Relaxed structures from a DFT study of Al(CH3)ClF adsorbed on Al/Rh-terminated RhAl(110)

They can include metastable forms and reference structures, such as a clean host or a free molecule. Learned potentials proposed many of the starting structures, and made any amorphous part.

A slab (Al33CClFH3Rh32), relaxed in rev-vdW-DF2 with the first 32 atoms held:
71
Lattice="10.3569 0 0 -3.4523 9.7646 0 0 0 25" pbc="T T F"
Rh 0.863 1.221 6
Al 3.452 1.221 6
Rh 6.042 1.221 6
Al 8.631 1.221 6
Al 0 3.662 6
Rh 2.589 3.662 6
Al 5.178 3.662 6
Rh 7.768 3.662 6
Rh -0.863 6.103 6
Al 1.726 6.103 6
Rh 4.315 6.103 6
Al 6.905 6.103 6
Al -1.726 8.544 6
Rh 0.863 8.544 6
Al 3.452 8.544 6
Rh 6.042 8.544 6
Al 0 0 8.114
Rh 2.589 0 8.114
Al 5.178 0 8.114
Rh 7.768 0 8.114
Rh -0.863 2.441 8.114
Al 1.726 2.441 8.114
Rh 4.315 2.441 8.114
Al 6.905 2.441 8.114
Al -1.726 4.882 8.114
Rh 0.863 4.882 8.114
Al 3.452 4.882 8.114
Rh 6.042 4.882 8.114
Rh -2.589 7.324 8.114
Al 0 7.324 8.114
Rh 2.589 7.324 8.114
Al 5.179 7.324 8.114
Rh 0.877 1.213 10.175
Al 3.459 1.227 10.249
Rh 6.039 1.222 10.186
Al 8.626 1.221 10.229
Al -0.002 3.664 10.243
Rh 2.593 3.659 10.182
Al 5.173 3.651 10.234
Rh 7.765 3.67 10.199
Rh -0.886 6.11 10.218
Al 1.729 6.107 10.234
Rh 4.316 6.096 10.173
Al 3.45 8.544 10.241
Rh 6.055 8.532 10.196
Rh 0.857 8.551 10.185
Al 6.914 6.105 10.276
Al -1.723 8.541 10.259
Rh 7.776 0 12.236
Rh -0.849 2.413 12.221
Rh 0.889 4.889 12.23
Rh 2.582 7.327 12.243
Rh 2.6 0.014 12.251
Rh 4.328 2.46 12.258
Rh 6.039 4.903 12.294
Rh -2.57 7.32 12.336
Al 5.198 0.013 12.435
Al 10.347 0.008 12.385
Al 1.739 2.458 12.415
Al 6.909 2.458 12.444
Al 0.021 7.316 12.406
Al 5.132 7.313 12.397
Al 3.478 4.898 12.476
Al -1.668 4.813 12.634
F 8.469 4.789 14.51
Al 6.732 5.38 14.63
Cl 7.37 7.575 14.849
H 5.755 3.697 16.278
C 5.876 4.791 16.282
H 4.875 5.238 16.38
H 6.468 5.076 17.165

A slab (Al33CClFH3Rh32), relaxed in rev-vdW-DF2 with the first 32 atoms held:
71
Lattice="10.3569 0 0 -3.4523 9.7646 0 0 0 25" pbc="T T F"
Rh 0.863 1.221 6
Al 3.452 1.221 6
Rh 6.042 1.221 6
Al 8.631 1.221 6
Al 0 3.662 6
Rh 2.589 3.662 6
Al 5.178 3.662 6
Rh 7.768 3.662 6
Rh -0.863 6.103 6
Al 1.726 6.103 6
Rh 4.315 6.103 6
Al 6.905 6.103 6
Al -1.726 8.544 6
Rh 0.863 8.544 6
Al 3.452 8.544 6
Rh 6.042 8.544 6
Al 0 0 8.114
Rh 2.589 0 8.114
Al 5.178 0 8.114
Rh 7.768 0 8.114
Rh -0.863 2.441 8.114
Al 1.726 2.441 8.114
Rh 4.315 2.441 8.114
Al 6.905 2.441 8.114
Al -1.726 4.882 8.114
Rh 0.863 4.882 8.114
Al 3.452 4.882 8.114
Rh 6.042 4.882 8.114
Rh -2.589 7.324 8.114
Al 0 7.324 8.114
Rh 2.589 7.324 8.114
Al 5.179 7.324 8.114
Rh 0.867 1.22 10.232
Al 3.452 1.224 10.231
Rh 6.041 1.222 10.181
Al 8.637 1.217 10.246
Al -0.002 3.674 10.234
Rh 2.586 3.653 10.208
Rh 7.768 3.663 10.179
Rh -0.859 6.101 10.178
Al 1.728 6.101 10.237
Rh 4.317 6.099 10.181
Al 6.903 6.098 10.231
Rh 0.864 8.541 10.187
Al 3.459 8.532 10.236
Rh 6.051 8.549 10.201
Al 5.176 3.658 10.26
Al -1.72 8.546 10.265
Rh 0.862 4.896 12.243
Rh 6.042 4.899 12.248
Rh 2.609 7.312 12.248
Rh 7.776 7.271 12.234
Rh 7.803 0.019 12.283
Rh 4.347 2.367 12.266
Rh 9.457 2.424 12.277
Rh -0.741 9.751 12.265
Al 6.883 2.459 12.399
Al 3.464 4.872 12.4
Al 0.005 7.316 12.423
Al 5.178 7.343 12.449
Al 1.838 9.723 12.414
Al 1.615 2.501 12.475
Al 8.64 4.843 12.459
Al -3.36 9.689 12.552
Cl 2.839 1.633 14.283
Al 8.792 1.145 14.366
F 10.279 0.07 14.453
C 8.194 1.568 16.173
H 7.315 2.229 16.163
H 7.924 0.649 16.717
H 8.993 2.073 16.739

A slab (Al33CClFH3Rh32), relaxed in rev-vdW-DF2 with the first 32 atoms held:
71
Lattice="10.3569 0 0 -3.4523 9.7646 0 0 0 25" pbc="T T F"
Rh 0.863 1.221 6
Al 3.452 1.221 6
Rh 6.042 1.221 6
Al 8.631 1.221 6
Al 0 3.662 6
Rh 2.589 3.662 6
Al 5.178 3.662 6
Rh 7.768 3.662 6
Rh -0.863 6.103 6
Al 1.726 6.103 6
Rh 4.315 6.103 6
Al 6.905 6.103 6
Al -1.726 8.544 6
Rh 0.863 8.544 6
Al 3.452 8.544 6
Rh 6.042 8.544 6
Al 0 0 8.114
Rh 2.589 0 8.114
Al 5.178 0 8.114
Rh 7.768 0 8.114
Rh -0.863 2.441 8.114
Al 1.726 2.441 8.114
Rh 4.315 2.441 8.114
Al 6.905 2.441 8.114
Al -1.726 4.882 8.114
Rh 0.863 4.882 8.114
Al 3.452 4.882 8.114
Rh 6.042 4.882 8.114
Rh -2.589 7.324 8.114
Al 0 7.324 8.114
Rh 2.589 7.324 8.114
Al 5.179 7.324 8.114
Rh 0.855 1.226 10.179
Al 3.458 1.215 10.239
Rh 6.038 1.217 10.207
Al 8.63 1.221 10.244
Al -0.002 3.663 10.242
Rh 2.591 3.661 10.18
Al 5.182 3.668 10.237
Rh 7.775 3.657 10.183
Rh -0.861 6.108 10.204
Al 1.714 6.098 10.241
Rh 4.309 6.107 10.173
Al 6.9 6.098 10.235
Al -1.721 8.539 10.242
Rh 0.868 8.54 10.207
Rh 6.042 8.543 10.181
Al 3.456 8.558 10.238
Rh 2.583 0.003 12.221
Rh 4.316 2.459 12.234
Rh 0.869 4.872 12.239
Rh 6.044 4.883 12.239
Rh 7.749 7.313 12.236
Rh 4.324 9.763 12.242
Rh -0.857 2.438 12.253
Rh 2.597 7.319 12.266
Al 1.729 2.445 12.406
Al 6.913 2.454 12.416
Al 3.464 4.913 12.446
Al 8.627 4.878 12.431
Al 6.904 9.756 12.414
Al 5.153 7.302 12.452
Al -0.031 7.314 12.644
Al 1.728 9.759 12.599
F 0.198 7.262 14.526
Al 2.016 7.522 14.658
Cl 5.242 0.04 15.045
H 2.717 5.574 16.154
C 2.764 6.671 16.243
H 3.82 6.95 16.379
H 2.214 6.966 17.151

A slab (Al33CClFH3Rh32), relaxed in rev-vdW-DF2 with the first 32 atoms held:
71
Lattice="10.3569 0 0 -3.4523 9.7646 0 0 0 25" pbc="T T F"
Rh 0.863 1.221 6
Al 3.452 1.221 6
Rh 6.042 1.221 6
Al 8.631 1.221 6
Al 0 3.662 6
Rh 2.589 3.662 6
Al 5.178 3.662 6
Rh 7.768 3.662 6
Rh -0.863 6.103 6
Al 1.726 6.103 6
Rh 4.315 6.103 6
Al 6.905 6.103 6
Al -1.726 8.544 6
Rh 0.863 8.544 6
Al 3.452 8.544 6
Rh 6.042 8.544 6
Al 0 0 8.114
Rh 2.589 0 8.114
Al 5.178 0 8.114
Rh 7.768 0 8.114
Rh -0.863 2.441 8.114
Al 1.726 2.441 8.114
Rh 4.315 2.441 8.114
Al 6.905 2.441 8.114
Al -1.726 4.882 8.114
Rh 0.863 4.882 8.114
Al 3.452 4.882 8.114
Rh 6.042 4.882 8.114
Rh -2.589 7.324 8.114
Al 0 7.324 8.114
Rh 2.589 7.324 8.114
Al 5.179 7.324 8.114
Rh 0.89 1.198 10.201
Rh 6.032 1.226 10.182
Al 8.627 1.223 10.24
Al -0.006 3.663 10.228
Rh 2.601 3.653 10.175
Al 5.185 3.67 10.249
Rh 7.763 3.664 10.184
Rh -0.863 6.112 10.2
Al 1.727 6.104 10.241
Rh 4.32 6.1 10.179
Al 6.901 6.096 10.23
Al 3.455 8.547 10.231
Rh 6.042 8.542 10.177
Rh 0.824 8.556 10.23
Al 3.455 1.219 10.264
Al -1.719 8.548 10.286
Rh 7.755 0.007 12.241
Rh -0.867 2.453 12.234
Rh 4.325 2.454 12.249
Rh 0.874 4.856 12.223
Rh 2.62 7.33 12.225
Rh 6.057 4.911 12.255
Rh -2.586 7.353 12.28
Al 10.301 0.014 12.39
Al 1.699 2.46 12.383
Al 6.917 2.46 12.437
Al 3.465 4.899 12.418
Al 1.744 9.749 12.385
Rh 2.581 0.05 12.462
Al -1.724 4.903 12.463
Al 5.201 7.341 12.484
Al 0.083 7.241 12.602
Al -1.679 8.342 14.387
F -0.173 7.333 14.508
H 3.571 1.262 14.598
C 2.763 0.524 14.705
H 1.909 1.045 15.16
H -0.265 9.598 15.465
Cl -2.84 8.23 16.159

A slab (Al33CClFH3Rh32), relaxed in rev-vdW-DF2 with the first 32 atoms held:
71
Lattice="10.3569 0 0 -3.4523 9.7646 0 0 0 25" pbc="T T F"
Rh 0.863 1.221 6
Al 3.452 1.221 6
Rh 6.042 1.221 6
Al 8.631 1.221 6
Al 0 3.662 6
Rh 2.589 3.662 6
Al 5.178 3.662 6
Rh 7.768 3.662 6
Rh -0.863 6.103 6
Al 1.726 6.103 6
Rh 4.315 6.103 6
Al 6.905 6.103 6
Al -1.726 8.544 6
Rh 0.863 8.544 6
Al 3.452 8.544 6
Rh 6.042 8.544 6
Al 0 0 8.114
Rh 2.589 0 8.114
Al 5.178 0 8.114
Rh 7.768 0 8.114
Rh -0.863 2.441 8.114
Al 1.726 2.441 8.114
Rh 4.315 2.441 8.114
Al 6.905 2.441 8.114
Al -1.726 4.882 8.114
Rh 0.863 4.882 8.114
Al 3.452 4.882 8.114
Rh 6.042 4.882 8.114
Rh -2.589 7.324 8.114
Al 0 7.324 8.114
Rh 2.589 7.324 8.114
Al 5.179 7.324 8.114
Rh 0.858 1.224 10.207
Al 3.446 1.224 10.239
Rh 6.04 1.222 10.18
Al 8.63 1.207 10.241
Al 0.012 3.67 10.238
Rh 2.587 3.657 10.208
Al 5.183 3.667 10.237
Rh 7.774 3.657 10.173
Rh -0.864 6.103 10.181
Al 1.727 6.102 10.244
Rh 4.309 6.109 10.183
Al 6.901 6.097 10.235
Al -1.732 8.548 10.242
Rh 0.871 8.538 10.179
Al 3.454 8.543 10.242
Rh 6.046 8.548 10.204
Rh 7.756 0.003 12.239
Rh 4.333 2.448 12.234
Rh 0.858 4.89 12.242
Rh 6.042 4.885 12.239
Rh 7.764 7.302 12.236
Rh -0.858 9.759 12.221
Rh 9.487 2.446 12.266
Rh 2.584 7.329 12.253
Al 5.182 0.004 12.406
Al 6.929 2.463 12.447
Al 3.462 4.894 12.416
Al -0.008 7.32 12.414
Al 5.176 7.318 12.431
Al 8.619 4.851 12.452
Al 1.721 2.441 12.6
Al 6.906 9.732 12.645
F 10.235 0.166 14.527
Al -0.485 1.967 14.657
Cl 1.744 2.518 15.04
H 7.812 1.966 16.169
C 8.824 2.393 16.244
H 8.72 3.483 16.362
H 9.299 1.996 17.154
